Relaxed structures from a DFT study of B on Si's site next to a vacancy of C in SiC (P63mc); 4H polytype, on the C site with 4 Si at 1.88 to 1.90 Å and the Si site with 4 C at 1.88 to 1.89 Å

They can include metastable forms, forms that only their symmetry keeps from distorting, and reference structures, such as a clean host or a free molecule. Many lattices were held, and may come from another functional. Learned potentials proposed many of the starting structures, and made any amorphous part.

A supercell with the defect (1 B, 79 C and 79 Si atoms, charge -1), relaxed in r2SCAN:
159
Lattice="-6.1558 10.6622 0 7.6948 -2.6655 -10.0772 -12.3116 -5.3311 0" pbc="T T T"
Si 0.093 -5.346 -10.062
Si 4.606 -2.651 -10.07
Si 1.552 -2.647 -10.068
Si -6.16 -0.008 -10.074
Si -7.622 2.656 -10.075
Si -0.08 5.32 -10.073
Si -4.434 2.575 -9.964
B -3.075 5.763 -9.921
C -3.083 5.368 -8.325
C -6.155 -5.327 -8.193
C -3.067 -5.333 -8.194
C -7.702 -2.663 -8.188
C -4.618 -2.668 -8.191
C -1.537 -2.662 -8.191
C 1.533 -2.642 -8.181
C 4.616 -2.647 -8.186
C -9.239 0 -8.188
C -6.16 -0.004 -8.183
C -3.082 0.001 -8.188
C -0.016 0.018 -8.191
C 3.071 0.015 -8.188
C -10.77 2.667 -8.196
C -7.685 2.659 -8.191
C -1.573 2.687 -8.2
C 1.52 2.676 -8.192
C -6.147 5.339 -8.185
C -0.008 5.34 -8.189
C -4.642 2.652 -8.103
Si -4.613 -6.22 -7.568
Si -6.158 -3.552 -7.557
Si -3.074 -3.554 -7.563
Si -0.002 -3.547 -7.554
Si -7.698 -0.89 -7.553
Si -4.617 -0.889 -7.554
Si -1.546 -0.883 -7.556
Si 1.528 -0.866 -7.555
Si 4.614 -0.875 -7.555
Si -9.231 1.778 -7.564
Si -0.034 1.806 -7.576
Si 3.065 1.79 -7.557
Si -7.678 4.436 -7.57
Si 1.526 4.449 -7.561
Si -4.604 4.457 -7.584
Si -1.562 4.459 -7.603
Si -3.083 7.125 -7.568
Si -0.003 7.114 -7.565
Si -6.164 1.769 -7.53
Si -3.081 1.782 -7.538
C -7.691 -6.215 -5.666
C -6.151 -3.559 -5.663
C -3.072 -3.558 -5.675
C -9.229 -3.547 -5.655
C -10.776 -0.886 -5.664
C -7.693 -0.894 -5.655
C -4.614 -0.893 -5.661
C -1.539 -0.887 -5.658
C 1.541 -0.876 -5.656
C -12.314 1.778 -5.672
C -9.232 1.773 -5.669
C -0.004 1.784 -5.667
C -10.765 4.436 -5.682
C -7.674 4.428 -5.691
C -4.606 4.452 -5.676
C -1.555 4.453 -5.685
C -6.161 7.115 -5.657
C -3.082 7.11 -5.672
C -6.163 1.762 -5.64
C -3.077 1.768 -5.642
Si -9.214 5.317 -5.074
Si -0.009 5.331 -5.05
Si -9.221 -5.324 -5.03
Si -6.136 -5.336 -5.032
Si -7.679 -2.669 -5.021
Si -4.608 -2.677 -5.034
Si -1.549 -2.662 -5.028
Si -9.232 -0.004 -5.039
Si -6.151 -0.011 -5.021
Si -3.079 -0.006 -5.024
Si -0.001 0.009 -5.036
Si -10.771 2.662 -5.048
Si -7.692 2.66 -5.039
Si -4.617 2.667 -5.044
Si -1.543 2.672 -5.046
Si 1.539 2.668 -5.039
Si -6.153 5.331 -5.045
Si -3.08 5.336 -5.04
Si -4.62 8.004 -5.039
Si -1.538 8 -5.045
C -4.599 -2.68 -3.165
C -12.312 -0.006 -3.156
C -13.848 2.66 -3.157
C -10.771 2.652 -3.164
C -7.69 2.651 -3.155
C -4.619 2.673 -3.15
C -1.536 2.669 -3.15
C -12.278 5.311 -3.154
C -9.183 5.292 -3.234
C -6.157 5.335 -3.152
C -9.203 -5.328 -3.136
C -10.758 -2.668 -3.147
C -7.658 -2.673 -3.122
C -9.225 -0.012 -3.15
C -6.142 -0.017 -3.13
C -3.078 -0.005 -3.132
C 0.008 0.002 -3.145
C -3.08 5.335 -3.149
C -7.713 8.002 -3.133
C -4.619 8.001 -3.15
Si -7.628 -4.458 -2.494
Si -10.75 -4.447 -2.516
Si -12.303 -1.782 -2.521
Si -9.206 -1.79 -2.512
Si -6.094 -1.798 -2.479
Si -3.117 -1.786 -2.479
Si -13.851 0.886 -2.52
Si -10.767 0.879 -2.524
Si -7.685 0.879 -2.52
Si -4.613 0.897 -2.514
Si -1.536 0.887 -2.52
Si -12.302 3.548 -2.517
Si -9.23 3.549 -2.542
Si -15.382 3.552 -2.519
Si -6.164 3.559 -2.522
Si -3.078 3.558 -2.521
Si -10.675 6.185 -2.508
Si -7.717 6.21 -2.517
Si -4.625 6.221 -2.519
Si -6.168 8.882 -2.515
C -9.281 3.554 -0.657
C -10.729 -4.454 -0.621
C -12.296 -1.792 -0.625
C -9.177 -1.799 -0.619
C -6.014 -1.807 -0.559
C -13.86 0.877 -0.623
C -10.769 0.859 -0.626
C -7.694 0.893 -0.624
C -4.616 0.918 -0.619
C -1.533 0.882 -0.625
C -15.392 3.546 -0.624
C -12.318 3.508 -0.628
C -6.178 3.57 -0.626
C -3.081 3.559 -0.625
C -13.704 6.199 -0.599
C -7.824 6.221 -0.63
C -4.655 6.22 -0.623
C -9.368 8.863 -0.56
C -6.196 8.877 -0.621
Si -9.579 5.348 -0.063
Si -10.74 -2.675 -0.003
Si -12.314 -0.012 -0.002
Si -9.222 -0.014 -0.002
Si -10.78 2.645 -0.008
Si -7.725 2.695 -0.006
Si -4.631 2.69 0.001
Si -1.537 2.664 -0.002
Si -18.453 5.323 -0.005
Si -6.239 5.349 -0.005
Si -3.1 5.334 0
Si -4.64 7.998 -0.001
